Relaxed structures from a DFT study of these cases:
- (2,4-dimethylpentadienyl)(ethylcyclopentadienyl)ruthenium adsorbed on a full inhibitor layer of bis(dimethylamino)dimethylsilane (bound by SiMe2(NMe2)2 → SiC4H12N* + C2H6N*; 1.1 per nm²) on bare TiN(100)
- the reaction [C2H6N]* + Ru(EtCp)(dmpd) → dmpd* + [C2H6N]Ru(EtCp) (Ru(EtCp)(dmpd) = (2,4-dimethylpentadienyl)(ethylcyclopentadienyl)ruthenium) at a full inhibitor layer of bis(dimethylamino)dimethylsilane (bound by SiMe2(NMe2)2 → SiC4H12N* + C2H6N*; 1.1 per nm²) on bare TiN(100)
- (2,4-dimethylpentadienyl)(ethylcyclopentadienyl)ruthenium adsorbed on a full inhibitor layer of bis(dimethylamino)dimethylsilane (bound by SiMe2(NMe2)2 → SiC4H12N* + C2H6N*; 1.1 per nm²), less one molecule per cell, on bare TiN(100)
- the reaction Ru(EtCp)(dmpd) → Ru(EtCp)* + dmpd* (Ru(EtCp)(dmpd) = (2,4-dimethylpentadienyl)(ethylcyclopentadienyl)ruthenium) at a full inhibitor layer of bis(dimethylamino)dimethylsilane (bound by SiMe2(NMe2)2 → SiC4H12N* + C2H6N*; 1.1 per nm²), less one molecule per cell, on bare TiN(100)
- the reaction [C2H6N]* + Ru(EtCp)(dmpd) → dmpd* + [C2H6N]Ru(EtCp)* (Ru(EtCp)(dmpd) = (2,4-dimethylpentadienyl)(ethylcyclopentadienyl)ruthenium) at a full inhibitor layer of bis(dimethylamino)dimethylsilane (bound by SiMe2(NMe2)2 → SiC4H12N* + C2H6N*; 1.1 per nm²), less one molecule per cell, on bare TiN(100)

They can include metastable forms and reference structures, such as a clean host or a free molecule. Learned potentials proposed many of the starting structures, and made any amorphous part.

A slab (C26H56N84RuSi2Ti80), relaxed in r2SCAN+rVV10 with the first 80 atoms held:
249
Lattice="13.3585 0 0 0 13.3585 0 0 0 30" pbc="T T F"
N 0 0 6
N 6.679 0 6
Ti 4.676 0.668 6
Ti 11.355 0.668 6
N 2.672 1.336 6
N 9.351 1.336 6
Ti 0.668 2.004 6
Ti 7.347 2.004 6
N 5.343 2.672 6
N 12.023 2.672 6
Ti 3.34 3.34 6
Ti 10.019 3.34 6
N 1.336 4.008 6
N 8.015 4.008 6
Ti 6.011 4.676 6
Ti 12.691 4.676 6
N 4.008 5.343 6
N 10.687 5.343 6
Ti 2.004 6.011 6
Ti 8.683 6.011 6
N 0 6.679 6
N 6.679 6.679 6
Ti 4.676 7.347 6
Ti 11.355 7.347 6
N 2.672 8.015 6
N 9.351 8.015 6
Ti 0.668 8.683 6
Ti 7.347 8.683 6
N 5.343 9.351 6
N 12.023 9.351 6
Ti 3.34 10.019 6
Ti 10.019 10.019 6
N 1.336 10.687 6
N 8.015 10.687 6
Ti 6.011 11.355 6
Ti 12.691 11.355 6
N 4.008 12.023 6
N 10.687 12.023 6
Ti 2.004 12.691 6
Ti 8.683 12.691 6
Ti 0 0 8.112
Ti 6.679 0 8.112
N 4.676 0.668 8.112
N 11.355 0.668 8.112
Ti 2.672 1.336 8.112
Ti 9.351 1.336 8.112
N 0.668 2.004 8.112
N 7.347 2.004 8.112
Ti 5.343 2.672 8.112
Ti 12.023 2.672 8.112
N 3.34 3.34 8.112
N 10.019 3.34 8.112
Ti 1.336 4.008 8.112
Ti 8.015 4.008 8.112
N 6.011 4.676 8.112
N 12.691 4.676 8.112
Ti 4.008 5.343 8.112
Ti 10.687 5.343 8.112
N 2.004 6.011 8.112
N 8.683 6.011 8.112
Ti 0 6.679 8.112
Ti 6.679 6.679 8.112
N 4.676 7.347 8.112
N 11.355 7.347 8.112
Ti 2.672 8.015 8.112
Ti 9.351 8.015 8.112
N 0.668 8.683 8.112
N 7.347 8.683 8.112
Ti 5.343 9.351 8.112
Ti 12.023 9.351 8.112
N 3.34 10.019 8.112
N 10.019 10.019 8.112
Ti 1.336 10.687 8.112
Ti 8.015 10.687 8.112
N 6.011 11.355 8.112
N 12.691 11.355 8.112
Ti 4.008 12.023 8.112
Ti 10.687 12.023 8.112
N 2.004 12.691 8.112
N 8.683 12.691 8.112
N 6.669 0.003 10.246
Ti 4.685 0.663 10.168
Ti 11.394 0.656 10.205
N 9.362 1.34 10.231
Ti 0.673 1.975 10.219
Ti 7.327 1.994 10.219
N 5.337 2.667 10.228
N 12.032 2.671 10.231
Ti 3.354 3.372 10.233
Ti 10.032 3.357 10.223
N 8.005 4.011 10.227
Ti 5.96 4.687 10.207
Ti 12.682 4.692 10.243
N 4.005 5.344 10.23
N 10.688 5.343 10.237
Ti 2.048 5.993 10.219
Ti 8.706 6.023 10.235
N 0.015 6.673 10.248
N 6.679 6.678 10.232
Ti 4.662 7.329 10.221
Ti 11.343 7.33 10.244
N 2.67 8.017 10.241
N 9.336 8.02 10.228
Ti 0.66 8.672 10.227
Ti 7.307 8.692 10.233
N 12.024 9.354 10.238
Ti 3.386 10.013 10.228
Ti 10.021 10.001 10.222
N 1.346 10.678 10.237
N 8.013 10.688 10.234
Ti 6.006 11.364 10.228
Ti 12.703 11.379 10.202
N 10.679 12.023 10.236
Ti 1.977 12.696 10.226
Ti 8.655 12.703 10.225
N 2.685 1.337 10.259
N 1.336 4.002 10.255
N 5.341 9.352 10.253
N 4.003 12.03 10.254
N 0.004 13.357 10.253
Ti 9.366 1.364 12.211
Ti 12.047 2.657 12.215
Ti 5.355 2.769 12.229
Ti 8.027 4.002 12.196
Ti 6.647 6.645 12.232
Ti 0.079 6.656 12.234
Ti 2.685 8.029 12.246
Ti 9.256 8.06 12.234
Ti 12.052 9.425 12.217
Ti 1.331 10.681 12.222
Ti 8.014 10.7 12.219
Ti 3.989 11.946 12.248
Ti 10.66 12.032 12.219
Ti 6.802 0.01 12.327
N 11.35 0.666 12.342
Ti 2.587 1.338 12.251
N 0.666 1.989 12.326
N 7.347 2.024 12.337
N 3.345 3.334 12.344
Ti 1.364 4.007 12.275
N 6.007 4.667 12.315
Ti 10.638 5.233 12.319
N 4.664 7.338 12.294
N 12.679 11.332 12.337
N 6.015 11.385 12.337
N 10.02 3.318 12.395
N 12.702 4.675 12.378
N 2.004 6.016 12.366
N 8.667 6.013 12.358
N 0.665 8.682 12.388
N 7.338 8.683 12.387
N 3.337 10.02 12.352
N 10.02 10.025 12.374
N 2.01 12.682 12.369
N 8.703 12.7 12.393
Ti 5.383 9.342 12.521
Ti 13.345 13.324 12.543
N 11.356 7.364 12.679
N 4.636 0.667 12.816
Ti 3.986 5.354 12.778
H 0.599 3.064 14.352
Si 11.082 7.181 14.385
Si 5.036 0.88 14.49
H 5.654 3.418 14.486
H 6.49 5.522 14.535
H 5.601 7.144 14.463
H 3.537 7.793 14.507
H 8.725 8.216 14.518
N 5.372 9.484 14.509
N 13.27 13.176 14.516
H 4.209 11.254 14.642
N 6.74 0.311 14.652
N 10.602 5.477 14.651
H 1.293 11.6 14.683
H 7.614 2.233 14.785
H 6.271 11.634 14.848
H 11.929 1.393 14.862
H 12.566 4.745 14.88
H 8.533 5.886 14.856
C 5.665 6.144 14.885
H 3.318 9.779 14.935
H 8.738 0.876 14.986
C 5.023 2.689 15.008
H 3.964 3.018 14.983
H 8.996 4.185 15.046
H 0.134 7.147 15.045
C 9.691 8.249 15.035
H 7.415 9.812 15.014
H 11.293 3.556 15.149
Ru 3.731 5.212 15.115
H 10.003 9.295 15.069
C 4.297 10.243 15.089
H 7.974 12.034 15.082
C 7.726 1.241 15.211
C 1.246 3.304 15.186
H 1.959 7.283 15.154
C 0.411 12.009 15.193
C 12.257 0.456 15.319
C 11.582 4.602 15.304
C 9.292 5.222 15.258
C 3.039 7.153 15.261
H 13.012 11.202 15.253
C 6.947 12.363 15.278
H 1.075 5.503 15.355
C 12.574 7.611 15.405
H 12.749 8.691 15.381
C 6.514 9.299 15.379
H 3.04 13.011 15.381
H 11.356 13.177 15.436
H 6.788 8.244 15.486
C 1.608 4.612 15.64
C 3.973 0.051 15.784
H 1.535 1.299 16.017
H 5.356 2.692 16.049
C 1.677 2.364 16.116
H 9.465 7.924 16.056
H 4.434 10.395 16.167
H 0.719 12.236 16.227
H 12.624 0.69 16.329
H 7.638 1.305 16.304
H 9.329 5.337 16.349
C 5.343 5.989 16.273
H 4.487 12.609 16.311
H 11.631 4.78 16.386
H 12.446 7.308 16.449
H 6.312 9.673 16.39
H 6.807 12.398 16.367
H 3.707 0.819 16.509
H 6.731 4.337 16.519
C 3.503 7.583 16.616
C 2.248 4.423 16.912
H 2.336 9.371 16.917
C 6.153 5.037 17.124
C 4.65 7.037 17.055
C 2.302 3.048 17.189
C 2.636 8.465 17.453
H 2.53 5.206 17.604
H 6.864 5.611 17.733
H 1.707 7.935 17.697
H 5.525 4.469 17.817
H 5.03 7.262 18.051
H 2.091 0.438 18.212
H 3.959 2.127 18.202
C 2.922 2.439 18.408
H 3.118 8.753 18.389
C 2.15 1.239 18.952
H 1.128 1.525 19.207
H 3.004 3.207 19.183
H 2.627 0.832 19.846

A slab (C17H41N83Si2Ti80), relaxed in r2SCAN+rVV10 with the first 80 atoms held:
223
Lattice="13.3585 0 0 0 13.3585 0 0 0 30" pbc="T T F"
N 0 0 6
N 6.679 0 6
Ti 4.676 0.668 6
Ti 11.355 0.668 6
N 2.672 1.336 6
N 9.351 1.336 6
Ti 0.668 2.004 6
Ti 7.347 2.004 6
N 5.343 2.672 6
N 12.023 2.672 6
Ti 3.34 3.34 6
Ti 10.019 3.34 6
N 1.336 4.008 6
N 8.015 4.008 6
Ti 6.011 4.676 6
Ti 12.691 4.676 6
N 4.008 5.343 6
N 10.687 5.343 6
Ti 2.004 6.011 6
Ti 8.683 6.011 6
N 0 6.679 6
N 6.679 6.679 6
Ti 4.676 7.347 6
Ti 11.355 7.347 6
N 2.672 8.015 6
N 9.351 8.015 6
Ti 0.668 8.683 6
Ti 7.347 8.683 6
N 5.343 9.351 6
N 12.023 9.351 6
Ti 3.34 10.019 6
Ti 10.019 10.019 6
N 1.336 10.687 6
N 8.015 10.687 6
Ti 6.011 11.355 6
Ti 12.691 11.355 6
N 4.008 12.023 6
N 10.687 12.023 6
Ti 2.004 12.691 6
Ti 8.683 12.691 6
Ti 0 0 8.112
Ti 6.679 0 8.112
N 4.676 0.668 8.112
N 11.355 0.668 8.112
Ti 2.672 1.336 8.112
Ti 9.351 1.336 8.112
N 0.668 2.004 8.112
N 7.347 2.004 8.112
Ti 5.343 2.672 8.112
Ti 12.023 2.672 8.112
N 3.34 3.34 8.112
N 10.019 3.34 8.112
Ti 1.336 4.008 8.112
Ti 8.015 4.008 8.112
N 6.011 4.676 8.112
N 12.691 4.676 8.112
Ti 4.008 5.343 8.112
Ti 10.687 5.343 8.112
N 2.004 6.011 8.112
N 8.683 6.011 8.112
Ti 0 6.679 8.112
Ti 6.679 6.679 8.112
N 4.676 7.347 8.112
N 11.355 7.347 8.112
Ti 2.672 8.015 8.112
Ti 9.351 8.015 8.112
N 0.668 8.683 8.112
N 7.347 8.683 8.112
Ti 5.343 9.351 8.112
Ti 12.023 9.351 8.112
N 3.34 10.019 8.112
N 10.019 10.019 8.112
Ti 1.336 10.687 8.112
Ti 8.015 10.687 8.112
N 6.011 11.355 8.112
N 12.691 11.355 8.112
Ti 4.008 12.023 8.112
Ti 10.687 12.023 8.112
N 2.004 12.691 8.112
N 8.683 12.691 8.112
N 0 -0.001 10.226
Ti 11.344 0.638 10.21
Ti 4.692 0.667 10.231
N 2.675 1.334 10.234
N 9.352 1.338 10.242
Ti 0.664 2.004 10.211
Ti 7.335 1.986 10.23
N 5.345 2.67 10.231
N 12.02 2.665 10.235
Ti 3.349 3.327 10.214
Ti 10.029 3.355 10.228
N 1.332 4.009 10.232
N 8.015 4.006 10.233
Ti 6.007 4.672 10.22
Ti 12.667 4.694 10.231
N 10.687 5.345 10.238
N 4.007 5.352 10.234
Ti 1.999 6.016 10.219
Ti 8.71 6.015 10.233
N 6.681 6.68 10.237
N 13.356 6.682 10.237
Ti 11.347 7.336 10.229
Ti 4.679 7.375 10.199
N 2.671 8.019 10.229
N 9.343 8.026 10.239
Ti 0.662 8.681 10.222
Ti 7.321 8.696 10.232
N 12.021 9.349 10.236
Ti 3.383 10.01 10.215
Ti 10.03 10.035 10.232
N 1.338 10.686 10.235
N 8.015 10.688 10.244
Ti 6.005 11.359 10.234
Ti 12.659 11.365 10.21
N 4.01 12.025 10.234
Ti 2.013 12.691 10.218
Ti 8.688 12.686 10.243
N 6.686 13.352 10.243
N 5.348 9.356 10.257
N 10.68 12.021 10.263
Ti 2.58 1.368 12.217
Ti 9.368 1.361 12.235
Ti 12.055 2.652 12.23
Ti 5.36 2.772 12.229
Ti 1.337 4.008 12.215
Ti 8.009 4.009 12.218
Ti 3.977 5.353 12.219
Ti 0.096 6.662 12.231
Ti 6.662 6.658 12.222
Ti 2.682 8.039 12.223
Ti 9.259 8.043 12.233
Ti 12.058 9.44 12.22
Ti 1.335 10.688 12.21
Ti 8.014 10.689 12.236
Ti 3.967 11.941 12.227
Ti 0.004 13.336 12.218
N 11.358 0.669 12.332
Ti 10.657 5.22 12.314
N 4.667 7.326 12.318
N 12.711 11.349 12.327
N 6.007 11.364 12.342
Ti 6.794 13.347 12.313
N 0.667 2.003 12.369
N 7.343 2.017 12.367
N 3.333 3.342 12.375
N 10.02 3.316 12.396
N 6.004 4.689 12.397
N 12.702 4.675 12.365
N 2.009 6.018 12.398
N 8.678 6.016 12.374
N 0.667 8.691 12.382
N 7.342 8.681 12.393
N 3.329 10.024 12.351
N 10.021 10.011 12.365
N 2.003 12.693 12.374
N 8.698 12.695 12.416
Ti 5.352 9.336 12.526
Ti 10.663 12.048 12.458
N 4.647 0.685 12.653
N 11.365 7.363 12.672
Si 4.892 0.639 14.37
H 12.472 0.717 14.408
Si 11.193 7.131 14.381
N 5.158 9.175 14.517
N 6.563 0.07 14.627
N 10.747 5.417 14.646
H 8.823 7.986 14.632
H 3.062 9.039 14.597
H 12.261 12.192 14.649
H 5.387 3.117 14.745
H 8.655 5.704 14.832
H 11.207 10.756 14.774
H 5.965 11.397 14.835
H 3.744 11.786 14.827
C 11.237 11.851 14.798
H 7.458 1.974 14.861
H 12.742 4.732 14.855
H 0.303 6.986 14.944
H 7.706 11.706 14.927
H 7.193 9.312 14.997
H 8.548 0.592 15.105
H 3.725 2.7 15.132
H 9.229 4.049 15.116
H 3.917 7.543 15.074
C 9.801 8.142 15.106
C 3.953 8.651 15.107
H 10.022 9.207 15.06
H 0.224 1.945 15.237
C 4.751 2.33 15.174
H 11.501 3.52 15.173
C 6.719 12.088 15.204
C 3.724 12.81 15.226
H 2.69 13.161 15.176
C 7.532 0.969 15.271
C 12.763 1.239 15.305
C 11.761 4.574 15.297
C 9.453 5.111 15.274
C 12.772 7.509 15.314
H 12.991 8.58 15.257
C 6.282 8.828 15.348
H 6.478 7.733 15.36
H 9.099 10.839 16.019
C 10.649 12.361 16.006
H 5.047 2.247 16.225
H 9.655 7.871 16.157
H 3.857 8.937 16.167
H 6.675 12.124 16.301
H 4.006 12.721 16.281
H 7.376 1.009 16.357
C 12.045 1.092 16.444
H 11.812 4.782 16.374
H 9.48 5.289 16.357
H 12.66 7.244 16.369
H 6.123 9.125 16.398
C 10.977 0.158 16.678
C 9.668 11.457 16.712
H 8.97 12.01 17.342
H 13.175 2.674 17.393
H 10.224 10.772 17.361
H 10.439 0.325 17.609
C 12.376 1.971 17.625
H 11.495 2.539 17.938
H 12.684 1.369 18.484

A slab (C20H38N82RuSiTi80), relaxed in r2SCAN+rVV10 with the first 80 atoms held:
222
Lattice="13.3585 0 0 0 13.3585 0 0 0 27.5" pbc="T T F"
N 0 0 6
N 6.679 0 6
Ti 4.676 0.668 6
Ti 11.355 0.668 6
N 2.672 1.336 6
N 9.351 1.336 6
Ti 0.668 2.004 6
Ti 7.347 2.004 6
N 5.343 2.672 6
N 12.023 2.672 6
Ti 3.34 3.34 6
Ti 10.019 3.34 6
N 1.336 4.008 6
N 8.015 4.008 6
Ti 6.011 4.676 6
Ti 12.691 4.676 6
N 4.008 5.343 6
N 10.687 5.343 6
Ti 2.004 6.011 6
Ti 8.683 6.011 6
N 0 6.679 6
N 6.679 6.679 6
Ti 4.676 7.347 6
Ti 11.355 7.347 6
N 2.672 8.015 6
N 9.351 8.015 6
Ti 0.668 8.683 6
Ti 7.347 8.683 6
N 5.343 9.351 6
N 12.023 9.351 6
Ti 3.34 10.019 6
Ti 10.019 10.019 6
N 1.336 10.687 6
N 8.015 10.687 6
Ti 6.011 11.355 6
Ti 12.691 11.355 6
N 4.008 12.023 6
N 10.687 12.023 6
Ti 2.004 12.691 6
Ti 8.683 12.691 6
Ti 0 0 8.112
Ti 6.679 0 8.112
N 4.676 0.668 8.112
N 11.355 0.668 8.112
Ti 2.672 1.336 8.112
Ti 9.351 1.336 8.112
N 0.668 2.004 8.112
N 7.347 2.004 8.112
Ti 5.343 2.672 8.112
Ti 12.023 2.672 8.112
N 3.34 3.34 8.112
N 10.019 3.34 8.112
Ti 1.336 4.008 8.112
Ti 8.015 4.008 8.112
N 6.011 4.676 8.112
N 12.691 4.676 8.112
Ti 4.008 5.343 8.112
Ti 10.687 5.343 8.112
N 2.004 6.011 8.112
N 8.683 6.011 8.112
Ti 0 6.679 8.112
Ti 6.679 6.679 8.112
N 4.676 7.347 8.112
N 11.355 7.347 8.112
Ti 2.672 8.015 8.112
Ti 9.351 8.015 8.112
N 0.668 8.683 8.112
N 7.347 8.683 8.112
Ti 5.343 9.351 8.112
Ti 12.023 9.351 8.112
N 3.34 10.019 8.112
N 10.019 10.019 8.112
Ti 1.336 10.687 8.112
Ti 8.015 10.687 8.112
N 6.011 11.355 8.112
N 12.691 11.355 8.112
Ti 4.008 12.023 8.112
Ti 10.687 12.023 8.112
N 2.004 12.691 8.112
N 8.683 12.691 8.112
N -0.001 0 10.237
Ti 4.69 0.662 10.218
Ti 11.361 0.662 10.216
N 2.676 1.332 10.241
N 9.355 1.338 10.233
Ti 0.668 2 10.226
Ti 7.337 1.99 10.233
N 5.342 2.669 10.238
N 12.022 2.673 10.235
Ti 3.34 3.329 10.224
Ti 10.019 3.343 10.214
N 1.334 4.009 10.238
N 8.015 4.009 10.237
Ti 6.007 4.672 10.227
Ti 12.689 4.681 10.216
N 10.687 5.346 10.238
N 4.007 5.351 10.238
Ti 2.006 6.013 10.216
Ti 8.688 6.018 10.215
N 0.003 6.681 10.24
N 6.68 6.68 10.239
Ti 11.358 7.347 10.223
Ti 4.683 7.372 10.208
N 2.671 8.016 10.236
N 9.343 8.02 10.241
Ti 0.663 8.685 10.218
Ti 7.313 8.696 10.223
N 12.022 9.352 10.237
Ti 3.376 10.011 10.228
Ti 10.024 10.017 10.224
N 1.342 10.684 10.233
N 8.017 10.686 10.24
Ti 6.004 11.352 10.24
Ti 12.687 11.361 10.211
N 4.008 12.024 10.239
N 10.681 12.023 10.241
Ti 2.005 12.693 10.235
Ti 8.666 12.698 10.241
N 6.677 13.353 10.244
N 5.346 9.353 10.261
Ti 2.579 1.368 12.231
Ti 9.369 1.357 12.22
Ti 12.036 2.675 12.226
Ti 5.36 2.768 12.233
Ti 1.335 4.025 12.228
Ti 8.031 4.013 12.224
Ti 3.987 5.349 12.224
Ti 10.685 5.343 12.231
Ti 0.002 6.681 12.233
Ti 6.678 6.665 12.229
Ti 2.672 8.02 12.229
Ti 9.356 8.01 12.226
Ti 12.025 9.355 12.234
Ti 1.314 10.682 12.211
Ti 8.018 10.672 12.228
Ti 3.97 11.928 12.238
N 4.668 7.324 12.33
N 12.687 11.353 12.344
Ti 10.684 12.024 12.25
Ti 6.803 13.345 12.316
Ti 13.346 13.347 12.254
N 11.356 0.675 12.353
N 0.662 2.011 12.402
N 7.351 2.017 12.374
N 3.334 3.344 12.388
N 10.026 3.344 12.392
N 6.011 4.683 12.404
N 12.69 4.684 12.388
N 2 6.018 12.389
N 8.689 6.014 12.388
N 11.355 7.347 12.39
N 0.663 8.684 12.384
N 7.356 8.675 12.368
N 3.329 10.014 12.37
N 10.021 10.011 12.387
N 6.013 11.358 12.353
N 2.002 12.688 12.38
N 8.705 12.689 12.409
Ti 5.358 9.326 12.533
N 4.65 0.678 12.694
Si 4.877 0.507 14.4
N 5.267 9.16 14.531
H 0.452 12.447 14.562
N 6.591 0.052 14.659
H 11.054 1.799 14.698
H 3.172 9.101 14.682
H 0.06 10.659 14.708
H 3.938 11.512 14.718
H 7.289 2.039 14.888
H 5.087 2.974 14.946
H 7.334 9.162 14.91
H 6.196 11.333 14.87
H 8.52 0.787 15.047
H 9.872 9.437 14.991
H 7.899 11.805 15.013
H 3.986 7.583 15.151
C 4.063 8.689 15.169
C 3.83 12.511 15.167
H 2.771 12.773 15.159
C 7.479 1.041 15.278
C 4.545 2.102 15.329
H 3.482 2.353 15.278
C 6.407 8.756 15.318
C 6.869 12.097 15.256
C 0.003 13.134 15.271
H 6.526 7.652 15.352
C 11.046 12.217 15.363
C 11.953 13.328 15.37
H 0.613 0.651 15.482
C 12.751 10.392 15.517
C 11.39 10.835 15.533
H 9.999 12.461 15.521
C 11.387 1.336 15.637
H 12.917 9.386 15.895
C 10.281 9.889 15.904
H 12.149 1.984 16.072
H 4.016 8.99 16.23
H 4.141 12.382 16.21
H 10.531 1.301 16.313
H 7.368 1.048 16.371
H 4.82 1.992 16.383
H 6.315 9.089 16.366
H 9.463 10.391 16.426
H 6.783 12.132 16.352
H 10.659 9.082 16.533
Ru 12.541 11.992 16.95
H 9.314 12.744 17.676
H 1.126 0.262 18.41
H 1.48 10.95 18.406
C 0.547 11.469 18.562
C 0.359 12.881 18.59
C 12.622 10.871 18.807
C 9.266 12.748 18.766
H 11.907 0.78 18.926
H 12.417 9.811 18.865
C 12.347 13.155 18.857
H 9.917 10.707 19.02
C 11.655 11.911 18.992
H 9.516 0.395 19.108
H 8.237 12.543 19.065
C 10.216 11.707 19.348
H 10.125 11.707 20.441

A slab (C20H38N82RuSiTi80), relaxed in r2SCAN+rVV10 with the first 80 atoms held:
222
Lattice="13.3585 0 0 0 13.3585 0 0 0 27.5" pbc="T T F"
N 0 0 6
N 6.679 0 6
Ti 4.676 0.668 6
Ti 11.355 0.668 6
N 2.672 1.336 6
N 9.351 1.336 6
Ti 0.668 2.004 6
Ti 7.347 2.004 6
N 5.343 2.672 6
N 12.023 2.672 6
Ti 3.34 3.34 6
Ti 10.019 3.34 6
N 1.336 4.008 6
N 8.015 4.008 6
Ti 6.011 4.676 6
Ti 12.691 4.676 6
N 4.008 5.343 6
N 10.687 5.343 6
Ti 2.004 6.011 6
Ti 8.683 6.011 6
N 0 6.679 6
N 6.679 6.679 6
Ti 4.676 7.347 6
Ti 11.355 7.347 6
N 2.672 8.015 6
N 9.351 8.015 6
Ti 0.668 8.683 6
Ti 7.347 8.683 6
N 5.343 9.351 6
N 12.023 9.351 6
Ti 3.34 10.019 6
Ti 10.019 10.019 6
N 1.336 10.687 6
N 8.015 10.687 6
Ti 6.011 11.355 6
Ti 12.691 11.355 6
N 4.008 12.023 6
N 10.687 12.023 6
Ti 2.004 12.691 6
Ti 8.683 12.691 6
Ti 0 0 8.112
Ti 6.679 0 8.112
N 4.676 0.668 8.112
N 11.355 0.668 8.112
Ti 2.672 1.336 8.112
Ti 9.351 1.336 8.112
N 0.668 2.004 8.112
N 7.347 2.004 8.112
Ti 5.343 2.672 8.112
Ti 12.023 2.672 8.112
N 3.34 3.34 8.112
N 10.019 3.34 8.112
Ti 1.336 4.008 8.112
Ti 8.015 4.008 8.112
N 6.011 4.676 8.112
N 12.691 4.676 8.112
Ti 4.008 5.343 8.112
Ti 10.687 5.343 8.112
N 2.004 6.011 8.112
N 8.683 6.011 8.112
Ti 0 6.679 8.112
Ti 6.679 6.679 8.112
N 4.676 7.347 8.112
N 11.355 7.347 8.112
Ti 2.672 8.015 8.112
Ti 9.351 8.015 8.112
N 0.668 8.683 8.112
N 7.347 8.683 8.112
Ti 5.343 9.351 8.112
Ti 12.023 9.351 8.112
N 3.34 10.019 8.112
N 10.019 10.019 8.112
Ti 1.336 10.687 8.112
Ti 8.015 10.687 8.112
N 6.011 11.355 8.112
N 12.691 11.355 8.112
Ti 4.008 12.023 8.112
Ti 10.687 12.023 8.112
N 2.004 12.691 8.112
N 8.683 12.691 8.112
N -0.001 -0.001 10.234
Ti 4.69 0.66 10.226
Ti 11.361 0.665 10.217
N 2.676 1.329 10.241
N 9.355 1.338 10.233
Ti 0.67 1.999 10.225
Ti 7.338 1.991 10.231
N 5.342 2.669 10.238
N 12.022 2.673 10.237
Ti 3.34 3.33 10.222
Ti 10.019 3.344 10.213
N 1.334 4.009 10.237
N 8.015 4.01 10.236
Ti 6.007 4.672 10.226
Ti 12.688 4.68 10.215
N 10.687 5.345 10.237
N 4.007 5.351 10.238
Ti 2.006 6.013 10.216
Ti 8.689 6.019 10.216
N 0.003 6.681 10.239
N 6.68 6.68 10.238
Ti 11.358 7.345 10.222
Ti 4.683 7.373 10.208
N 2.67 8.016 10.237
N 9.344 8.019 10.24
Ti 0.665 8.69 10.223
Ti 7.314 8.696 10.221
N 12.022 9.352 10.233
Ti 3.37 10.013 10.238
Ti 10.023 10.015 10.219
N 1.342 10.683 10.236
N 8.017 10.686 10.239
Ti 6.003 11.351 10.242
Ti 12.693 11.359 10.211
N 4.006 12.022 10.241
N 10.682 12.023 10.238
Ti 2.003 12.686 10.242
Ti 8.663 12.699 10.237
N 6.676 13.353 10.244
N 5.344 9.353 10.262
Ti 2.582 1.372 12.229
Ti 9.373 1.357 12.222
Ti 12.034 2.676 12.229
Ti 5.36 2.767 12.231
Ti 1.334 4.025 12.227
Ti 8.031 4.013 12.223
Ti 3.988 5.348 12.224
Ti 10.685 5.342 12.231
Ti 0.003 6.68 12.231
Ti 6.679 6.663 12.227
Ti 2.674 8.02 12.23
Ti 9.355 8.012 12.226
Ti 12.019 9.353 12.225
Ti 1.296 10.68 12.239
Ti 8.02 10.673 12.227
Ti 3.973 11.922 12.245
Ti 10.682 12.023 12.233
N 4.668 7.323 12.329
N 12.681 11.353 12.34
Ti 6.806 13.35 12.315
Ti 13.341 13.353 12.25
N 11.355 0.673 12.372
N 0.664 2.014 12.395
N 7.353 2.017 12.368
N 3.335 3.343 12.388
N 10.026 3.345 12.393
N 6.011 4.682 12.403
N 12.69 4.683 12.388
N 2.001 6.017 12.389
N 8.689 6.014 12.388
N 11.354 7.346 12.389
N 0.658 8.679 12.383
N 7.359 8.674 12.361
N 3.33 10.01 12.378
N 10.021 10.012 12.394
N 6.015 11.357 12.355
N 2.003 12.691 12.379
N 8.708 12.689 12.405
Ti 5.37 9.319 12.533
N 4.652 0.678 12.69
Si 4.872 0.481 14.395
N 5.328 9.141 14.53
H 1.17 11.286 14.543
H 0.816 13.011 14.47
N 6.6 0.079 14.653
H 3.239 9.015 14.672
H 3.959 11.453 14.674
H 10.782 1.214 14.925
H 7.221 2.093 14.872
H 11.771 8.687 14.875
H 7.398 9.179 14.894
H 6.293 11.349 14.858
H 4.976 2.941 14.999
H 7.974 11.899 15.042
H 8.493 0.887 15.062
H 4.098 7.539 15.192
C 4.14 8.647 15.177
C 3.888 12.437 15.159
C 0.2 0.072 15.26
C 7.442 1.107 15.273
H 3.392 2.247 15.289
C 6.478 8.776 15.321
C 0.706 10.687 15.322
C 6.925 12.139 15.259
H 2.834 12.693 15.272
C 4.465 2.04 15.354
H 6.609 7.676 15.388
H 0.448 1.107 15.484
C 12.649 10.564 15.471
C 11.783 11.7 15.458
C 12.194 13.069 15.464
H 1.28 9.8 15.573
H 10.742 11.508 15.707
C 11.19 0.762 15.837
C 12.037 9.228 15.795
H 4.078 8.979 16.227
H 4.294 12.273 16.165
H 12.748 8.596 16.329
H 10.367 0.355 16.427
H 7.312 1.12 16.364
H 11.669 1.561 16.407
H 4.723 1.914 16.411
H 6.389 9.14 16.359
H 11.129 9.324 16.392
H 6.81 12.171 16.353
Ru 0.042 12.015 16.901
H 1.39 8.703 17.556
H 3.095 10.576 17.58
H 2.412 13.247 18.077
H 2.905 8.219 18.318
C 2.045 8.884 18.41
C 1.502 12.735 18.351
C 2.492 10.337 18.46
H 0.008 1.042 18.555
C 1.374 11.329 18.56
C 0.227 13.345 18.607
C 0.02 11.07 18.929
C 12.672 12.31 18.963
H 12.959 10.098 19.14
H 11.632 12.44 19.223
H 1.503 8.603 19.314
H 3.149 10.483 19.327
